Relaxed crystal structures

InSiS3 (C2/m), relaxed in HSE06+D3:
{"group": "C2/m", "cell": {"a": 6.15, "b": 10.653, "c": 6.643, "beta": 108.08}, "sites": [["In", "4g", 0, 0.3325, 0], ["Si", "4i", 0.0613, 0, 0.178], ["S", "4i", 0.7554, 0, 0.2635], ["S", "8j", 0.2567, 0.1671, 0.2636]]}

InGaS3 (P-3m1), relaxed in HSE06+D3:
{"group": "P-3m1", "cell": {"a": 3.728, "c": 17.876}, "sites": [["In", "2d", "2/3", "1/3", 0.15], ["Ga", "2c", 0, 0, 0.364], ["S", "2d", "1/3", "2/3", 0.0807], ["S", "2c", 0, 0, 0.242], ["S", "2d", "2/3", "1/3", 0.4175]]}

ScGaS3 (R-3m), relaxed in HSE06+D3:
{"group": "R-3m", "cell": {"a": 3.675, "c": 53.682}, "sites": [["Sc", "6c", 0, 0, 0.7169], ["Ga", "6c", 0, 0, 0.1202], ["S", "6c", 0, 0, 0.3609], ["S", "6c", 0, 0, 0.0797], ["S", "6c", 0, 0, 0.8051]]}

GaAlS3 (R-3m), relaxed in HSE06+D3:
{"group": "R-3m", "cell": {"a": 3.537, "c": 53.163}, "sites": [["Al", "6c", 0, 0, 0.716], ["Ga", "6c", 0, 0, 0.1183], ["S", "6c", 0, 0, 0.3621], ["S", "6c", 0, 0, 0.0773], ["S", "6c", 0, 0, 0.8048]]}

GaAlS3 (Cmc21), relaxed in HSE06+D3:
{"group": "Cmc2_1", "cell": {"a": 3.572, "b": 18.067, "c": 5.822}, "sites": [["Al", "4a", 0, 0.6699, 0.605], ["Ga", "4a", 0, 0.1166, 0.0443], ["S", "4a", 0, 0.2268, 0.8397], ["S", "4a", 0, 0.1094, 0.4224], ["S", "4a", 0, 0.5653, 0.8698]]}

GaAlS3 (Cc), relaxed in HSE06+D3:
{"group": "Cc", "cell": {"a": 10.997, "b": 6.329, "c": 6.969, "beta": 121.34}, "sites": [["Al", "4a", 0.044, 0.4049, 0.123], ["Ga", "4a", 0.2021, 0.9316, 0.1133], ["S", "4a", 0.996, 0.0858, 0.9901], ["S", "4a", 0.3412, 0.0947, 1.0008], ["S", "4a", 0.6745, 0.0806, 0.0052]]}

GaAlS3 (C2/m), relaxed in HSE06+D3:
{"group": "C2/m", "cell": {"a": 15.127, "b": 3.582, "c": 6.901, "beta": 102.8}, "sites": [["Ga", "4i", 0.0871, 0, 0.8037], ["Al", "4i", 0.6629, 0, 0.3171], ["S", "4i", 0.179, 0, 0.1077], ["S", "4i", 0.1723, 0, 0.5624], ["S", "4i", 0.5027, 0, 0.2544]]}
